Relaxed point defects in Hf2AlN (P63/mmc)

Each is one defect in a periodic cell, named by the atoms that it adds and removes. Nearby atoms may have rearranged, and its site needn't be the most stable one. Unless it was free, the lattice is the bulk crystal's, which may come from another functional.

One interstitial O atom (Al18Hf36N18O), relaxed in PBEsol with the lattice free:
73
Lattice="4.7564 8.2383 0 4.7564 -8.2383 0 0 0 -14.1711" pbc="T T T"
Hf 4.758 -4.574 -12.928
Hf 3.175 -1.821 -12.914
Hf 6.34 -1.821 -12.914
Hf 1.583 0.926 -12.928
Hf 4.758 0.92 -12.914
Hf 7.933 0.926 -12.928
Hf 3.172 3.669 -12.92
Hf 6.344 3.669 -12.92
Hf 4.758 6.416 -12.92
Al 4.758 -6.4 -10.644
Al 3.178 -3.66 -10.644
Al 6.338 -3.66 -10.644
Al 1.584 -0.899 -10.644
Al 4.758 -0.907 -10.644
Al 7.932 -0.899 -10.644
Al 3.164 1.837 -10.644
Al 6.352 1.837 -10.644
Al 4.758 4.585 -10.644
Hf 4.758 -4.574 -8.359
Hf 3.175 -1.821 -8.373
Hf 6.34 -1.821 -8.373
Hf 1.583 0.926 -8.359
Hf 4.758 0.92 -8.373
Hf 7.933 0.926 -8.359
Hf 3.172 3.669 -8.367
Hf 6.344 3.669 -8.367
Hf 4.758 6.416 -8.367
N 4.758 -8.218 -7.097
N 3.184 -5.491 -7.097
N 6.332 -5.491 -7.097
N 1.583 -2.741 -7.104
N 4.758 -2.736 -7.108
N 3.174 0.007 -7.108
N 6.342 0.007 -7.108
N 4.758 2.759 -7.105
N 3.177 5.498 -7.105
Hf 4.758 -6.4 -5.763
Hf 3.173 -3.652 -5.846
Hf 6.343 -3.652 -5.846
Hf 1.588 -0.907 -5.846
Hf 4.758 -0.907 -5.825
Hf 7.927 -0.907 -5.846
Hf 3.173 1.837 -5.846
Hf 6.343 1.837 -5.846
Hf 4.758 4.585 -5.827
O 4.758 -6.4 -3.558
Al 4.758 -4.426 -3.558
Al 3.164 -1.828 -3.558
Al 6.352 -1.828 -3.558
Al 1.711 0.852 -3.558
Al 4.758 0.933 -3.558
Al 7.805 0.852 -3.558
Al 3.143 3.652 -3.558
Al 6.373 3.652 -3.558
Al 4.758 6.45 -3.558
Hf 4.758 -6.4 -1.354
Hf 3.173 -3.652 -1.27
Hf 6.343 -3.652 -1.27
Hf 1.588 -0.907 -1.27
Hf 4.758 -0.907 -1.291
Hf 7.927 -0.907 -1.27
Hf 3.173 1.837 -1.27
Hf 6.343 1.837 -1.27
Hf 4.758 4.585 -1.289
N 4.758 -8.218 -0.019
N 3.184 -5.491 -0.019
N 6.332 -5.491 -0.019
N 1.583 -2.741 -0.012
N 4.758 -2.736 -0.008
N 3.174 0.007 -0.008
N 6.342 0.007 -0.008
N 4.758 2.759 -0.012
N 3.177 5.498 -0.012
